Relaxed point defects in BeGeN2 (Pna21)

Each is one defect in a periodic cell, named by the atoms that it adds and removes. Nearby atoms may have rearranged, and its site needn't be the most stable one. Unless it was free, the lattice is the bulk crystal's, which may come from another functional.

One interstitial Li atom (Be32Ge32LiN64, charge +1), loosely relaxed in r2SCAN:
129
Lattice="0 5.9063 -9.6753 0 -5.9063 -9.6753 -10.2882 5.9063 0" pbc="T T T"
N -2.205 2.277 -17.581
N -9.929 6.59 -17.583
N -4.673 3.748 -17.46
N -7.241 5.137 -17.513
Be -0.42 -0.741 -16.921
Ge -3.038 0.74 -16.919
Ge -5.608 2.221 -16.916
Be -8.126 3.688 -16.924
N -0.37 -0.68 -15.165
N -8.086 3.636 -15.168
N -2.944 3.637 -15.159
N -5.516 5.228 -15.159
N -0.468 2.157 -15.051
N -3.04 0.792 -15.044
N -5.611 2.162 -15.041
N -8.183 6.698 -15.041
Ge -2.102 -0.735 -14.506
Be -4.733 0.74 -14.501
Be -7.302 2.214 -14.505
Be -2.161 2.216 -14.506
Ge -9.822 3.69 -14.506
Ge -4.675 3.688 -14.499
Ge -7.249 5.167 -14.499
Be -9.883 6.644 -14.498
N -4.772 0.678 -12.732
N -7.344 2.274 -12.737
N -2.202 2.276 -12.749
N -9.917 6.583 -12.743
N -4.773 6.585 -12.736
N -7.345 8.17 -12.746
N -2.1 -0.799 -12.632
N -9.82 3.747 -12.632
N -4.678 3.745 -12.621
N -7.249 5.11 -12.628
N -2.106 5.112 -12.622
N -9.827 9.648 -12.637
Ge -0.466 -3.687 -12.087
Be -2.983 -2.215 -12.077
Be -5.559 -0.736 -12.077
Be -0.411 -0.742 -12.087
Ge -8.186 0.735 -12.095
Ge -3.024 0.732 -12.11
Ge -5.609 2.217 -12.088
Ge -0.469 2.214 -12.093
Be -8.136 3.697 -12.095
Be -2.984 3.692 -12.082
Be -5.558 5.166 -12.081
Ge -8.184 6.637 -12.085
N -8.141 9.458 -10.358
N -2.949 -2.271 -10.32
N -5.542 -0.672 -10.294
N -0.373 -0.684 -10.325
N -2.947 3.632 -10.319
N -8.108 3.653 -10.334
N -5.52 5.224 -10.32
N -0.376 5.218 -10.323
N -0.468 -3.751 -10.211
N -8.17 0.774 -10.207
N -3.009 0.789 -10.231
N -0.485 2.142 -10.216
N -5.611 2.15 -10.197
N -8.189 6.686 -10.209
N -3.045 6.7 -10.208
N -5.622 8.07 -10.207
Be -2.165 -3.695 -9.664
Ge -4.681 -2.221 -9.657
Ge -7.329 -0.857 -9.747
Ge -2.099 -0.744 -9.664
Be -9.884 0.734 -9.665
Be -4.6 0.747 -9.737
Be -2.155 2.214 -9.668
Be -7.365 2.297 -9.722
Ge -9.84 3.688 -9.664
Ge -4.678 3.696 -9.66
Ge -7.251 5.175 -9.659
Ge -2.113 5.176 -9.662
Be -9.879 6.638 -9.664
Be -4.734 6.648 -9.661
Be -7.312 8.083 -9.663
Ge -9.867 9.571 -9.663
Li -6.347 0.803 -8.81
N -4.752 0.712 -7.894
N -7.313 2.25 -7.909
N -2.195 2.275 -7.904
N -9.915 6.586 -7.904
N -4.773 6.593 -7.902
N -7.343 8.178 -7.907
N -2.103 -0.791 -7.79
N -9.814 3.743 -7.79
N -4.661 3.773 -7.784
N -7.246 5.11 -7.786
N -2.104 5.117 -7.787
N -9.818 9.653 -7.793
Ge -0.475 -3.682 -7.248
Be -2.983 -2.213 -7.241
Be -5.535 -0.759 -7.223
Be -0.408 -0.738 -7.242
Ge -8.221 0.729 -7.222
Ge -3.016 0.739 -7.233
Ge -0.46 2.217 -7.24
Ge -5.572 2.281 -7.177
Be -8.127 3.694 -7.244
Be -2.972 3.701 -7.239
Be -5.553 5.184 -7.239
Ge -8.183 6.641 -7.242
N -0.374 -0.681 -5.486
N -8.086 3.629 -5.487
N -2.944 3.634 -5.48
N -5.517 5.227 -5.478
N -3.039 0.795 -5.366
N -0.466 2.16 -5.368
N -8.182 6.698 -5.367
N -5.604 2.173 -5.336
Ge -2.107 -0.734 -4.821
Be -4.727 0.737 -4.813
Be -7.307 2.215 -4.817
Be -2.158 2.216 -4.82
Ge -9.827 3.686 -4.835
Ge -4.668 3.707 -4.798
Ge -7.252 5.168 -4.824
Be -9.877 6.643 -4.826
N -2.201 2.274 -3.063
N -9.92 6.584 -3.065
N -4.677 3.753 -2.931
N -7.255 5.104 -2.944
Be -0.415 -0.743 -2.411
Ge -3.037 0.736 -2.408
Ge -5.611 2.217 -2.409
Be -8.15 3.665 -2.442

One interstitial Li atom (Be32Ge32LiN64, charge -1), loosely relaxed in r2SCAN:
129
Lattice="0 5.9063 -9.6753 0 -5.9063 -9.6753 -10.2882 5.9063 0" pbc="T T T"
N -2.209 2.269 -17.598
N -9.924 6.587 -17.598
N -4.683 3.731 -17.487
N -7.252 5.107 -17.494
Be -8.135 3.666 -16.955
Be -0.421 -0.752 -16.945
Ge -3.044 0.738 -16.926
Ge -5.629 2.201 -16.947
N -0.384 -0.698 -15.196
N -8.098 3.624 -15.199
N -2.953 3.63 -15.179
N -5.519 5.219 -15.191
N -3.027 0.798 -15.053
N -5.617 2.146 -15.069
N -0.511 2.145 -15.067
N -8.196 6.67 -15.069
Ge -2.111 -0.743 -14.522
Be -4.704 0.739 -14.469
Be -7.331 2.201 -14.517
Be -2.17 2.204 -14.519
Ge -9.829 3.674 -14.535
Ge -4.69 3.675 -14.533
Ge -7.258 5.146 -14.543
Be -9.915 6.635 -14.545
N -7.347 2.284 -12.761
N -2.215 2.273 -12.755
N -9.969 6.588 -12.813
N -4.767 6.589 -12.774
N -7.319 8.194 -12.785
N -4.771 0.697 -12.728
N -9.829 3.749 -12.661
N -4.682 3.744 -12.661
N -7.264 5.125 -12.68
N -2.118 -0.796 -12.644
N -2.117 5.113 -12.641
N -9.856 9.651 -12.6
Ge -8.169 0.708 -12.161
Ge -8.218 6.675 -12.215
Ge -0.458 -3.683 -12.087
Be -2.983 -2.221 -12.082
Be -5.583 -0.741 -12.131
Be -0.419 -0.742 -12.115
Ge -3.044 0.736 -12.088
Ge -5.622 2.228 -12.1
Ge -0.486 2.21 -12.085
Be -8.13 3.699 -12.101
Be -2.992 3.694 -12.109
Be -5.562 5.173 -12.126
N -0.371 -0.678 -10.351
N -8.08 3.648 -10.373
N -5.499 5.26 -10.421
N -8.3 6.876 -10.415
N -8.096 9.58 -10.358
N -2.946 -2.27 -10.328
N -5.521 -0.673 -10.345
N -8.192 0.799 -10.259
N -2.942 3.641 -10.342
N -0.383 5.239 -10.331
N -0.468 -3.727 -10.212
N -3.037 0.792 -10.214
N -5.617 2.174 -10.22
N -0.51 2.175 -10.216
N -3.038 6.71 -10.222
N -5.624 8.065 -10.221
Be -7.337 2.201 -9.753
Be -2.158 -3.684 -9.677
Ge -4.69 -2.216 -9.688
Ge -7.258 -0.714 -9.698
Ge -2.096 -0.739 -9.679
Be -4.732 0.742 -9.688
Be -9.879 0.752 -9.691
Be -2.172 2.22 -9.672
Ge -9.785 3.705 -9.677
Ge -4.682 3.732 -9.741
Ge -2.11 5.181 -9.676
Ge -7.346 5.437 -9.727
Be -4.749 6.631 -9.684
Be -9.891 6.673 -9.717
Be -7.339 8.157 -9.722
Ge -9.83 9.6 -9.697
Li -6.672 3.907 -8.412
N -4.758 0.654 -7.924
N -7.343 2.259 -7.89
N -2.2 2.267 -7.916
N -9.902 6.567 -7.942
N -4.78 6.563 -7.904
N -7.357 8.153 -7.944
N -2.097 -0.806 -7.804
N -9.816 3.741 -7.788
N -4.731 3.742 -7.826
N -2.123 5.108 -7.803
N -9.826 9.647 -7.82
Ge -0.477 -3.686 -7.262
Be -2.991 -2.222 -7.263
Be -5.558 -0.762 -7.27
Be -0.402 -0.747 -7.255
Ge -8.193 0.716 -7.261
Ge -3.021 0.721 -7.264
Ge -0.444 2.197 -7.273
Be -2.989 3.682 -7.259
Ge -8.149 6.566 -7.265
Ge -5.582 2.161 -7.227
Be -5.498 5.202 -7.07
Be -8.227 3.648 -7.03
N -7.202 5.017 -7.019
N -0.384 -0.694 -5.49
N -2.932 3.611 -5.5
N -3.043 0.79 -5.391
N -5.604 2.15 -5.373
N -0.482 2.151 -5.397
N -8.182 3.499 -5.356
N -5.377 5.227 -5.358
N -8.243 6.762 -5.339
Ge -7.258 5.152 -5.038
Ge -2.118 -0.738 -4.842
Be -4.732 0.728 -4.839
Be -7.317 2.186 -4.818
Be -2.148 2.208 -4.845
Ge -9.883 3.662 -4.785
Ge -4.648 3.662 -4.786
Be -9.873 6.65 -4.832
N -2.194 2.272 -3.076
N -9.935 6.585 -3.068
N -7.245 5.105 -3.04
N -4.661 3.725 -2.924
Be -8.116 3.714 -2.462
Be -0.427 -0.733 -2.409
Ge -3.042 0.74 -2.424
Ge -5.612 2.204 -2.417

One interstitial Li atom (Be32Ge32LiN64, atomic moments summing to 0.7 μB), loosely relaxed in r2SCAN:
129
Lattice="0 5.9063 -9.6753 0 -5.9063 -9.6753 -10.2882 5.9063 0" pbc="T T T"
N -2.209 2.265 -17.594
N -9.928 6.583 -17.592
N -4.686 3.728 -17.482
N -7.254 5.104 -17.479
Be -0.426 -0.751 -16.937
Ge -3.049 0.734 -16.931
Ge -5.629 2.202 -16.942
Be -8.137 3.679 -16.938
N -0.387 -0.693 -15.185
N -8.097 3.63 -15.177
N -2.951 3.63 -15.178
N -5.522 5.218 -15.176
N -3.047 0.789 -15.057
N -5.624 2.151 -15.063
N -0.49 2.155 -15.065
N -8.196 6.69 -15.057
Ge -2.117 -0.741 -14.517
Be -4.733 0.739 -14.496
Be -7.317 2.214 -14.506
Be -2.171 2.207 -14.517
Ge -9.829 3.685 -14.513
Ge -4.686 3.675 -14.526
Ge -7.258 5.162 -14.518
Be -9.91 6.639 -14.533
N -2.212 2.271 -12.76
N -9.966 6.587 -12.798
N -4.768 6.592 -12.763
N -7.333 8.205 -12.783
N -4.778 0.685 -12.741
N -7.351 2.286 -12.747
N -4.677 3.741 -12.653
N -2.116 -0.798 -12.642
N -9.823 3.752 -12.638
N -7.26 5.137 -12.647
N -2.111 5.115 -12.642
N -9.839 9.653 -12.619
Ge -8.224 6.686 -12.185
Ge -0.468 -3.678 -12.085
Be -2.988 -2.217 -12.089
Be -5.566 -0.739 -12.097
Be -0.421 -0.739 -12.102
Ge -8.189 0.735 -12.116
Ge -3.042 0.734 -12.096
Ge -5.618 2.223 -12.1
Ge -0.483 2.215 -12.091
Be -8.127 3.708 -12.079
Be -2.977 3.692 -12.114
Be -5.546 5.171 -12.117
N -2.902 3.629 -10.351
N -5.458 5.228 -10.394
N -8.3 6.859 -10.361
N -2.948 -2.273 -10.332
N -5.521 -0.678 -10.334
N -0.374 -0.676 -10.339
N -8.059 3.661 -10.318
N -0.372 5.237 -10.331
N -8.095 9.569 -10.341
N -0.463 -3.728 -10.21
N -8.196 0.79 -10.235
N -3.043 0.793 -10.221
N -5.613 2.168 -10.215
N -0.5 2.174 -10.218
N -3.033 6.709 -10.219
N -5.625 8.062 -10.223
Be -2.158 -3.687 -9.675
Ge -4.687 -2.224 -9.683
Ge -7.256 -0.728 -9.679
Ge -2.106 -0.738 -9.681
Be -9.883 0.747 -9.678
Be -4.729 0.733 -9.679
Be -7.345 2.16 -9.739
Be -2.157 2.21 -9.675
Ge -9.796 3.707 -9.669
Ge -4.623 3.7 -9.744
Ge -2.1 5.184 -9.678
Ge -7.284 5.406 -9.743
Be -4.733 6.634 -9.681
Be -9.904 6.674 -9.699
Be -7.335 8.148 -9.702
Ge -9.829 9.598 -9.685
Li -6.591 3.734 -8.574
N -4.756 0.64 -7.917
N -7.341 2.233 -7.889
N -2.21 2.268 -7.916
N -9.915 6.583 -7.923
N -4.781 6.571 -7.91
N -7.364 8.163 -7.924
N -2.099 -0.81 -7.805
N -9.83 3.742 -7.788
N -4.729 3.72 -7.83
N -2.124 5.105 -7.805
N -9.829 9.65 -7.808
N -7.255 5.06 -7.513
Ge -0.477 -3.689 -7.26
Be -2.991 -2.225 -7.261
Be -5.559 -0.768 -7.258
Be -0.413 -0.741 -7.254
Ge -3.019 0.716 -7.26
Ge -0.468 2.212 -7.262
Be -3.001 3.684 -7.261
Ge -8.201 0.709 -7.248
Ge -5.58 2.138 -7.215
Be -5.556 5.197 -7.17
Ge -8.183 6.62 -7.231
Be -8.211 3.688 -7.13
N -0.38 -0.684 -5.49
N -2.955 3.625 -5.502
N -3.044 0.789 -5.387
N -5.609 2.147 -5.364
N -0.476 2.159 -5.386
N -8.126 3.601 -5.431
N -5.495 5.221 -5.442
N -8.207 6.716 -5.348
Ge -7.264 5.167 -4.861
Ge -2.115 -0.738 -4.839
Be -4.729 0.726 -4.828
Be -7.31 2.21 -4.833
Be -2.161 2.211 -4.84
Ge -9.858 3.677 -4.811
Ge -4.676 3.681 -4.814
Be -9.888 6.648 -4.826
N -2.201 2.275 -3.078
N -9.931 6.591 -3.07
N -7.255 5.12 -2.974
N -4.676 3.743 -2.948
Be -0.422 -0.733 -2.412
Ge -3.039 0.739 -2.418
Ge -5.614 2.215 -2.421
Be -8.13 3.703 -2.427
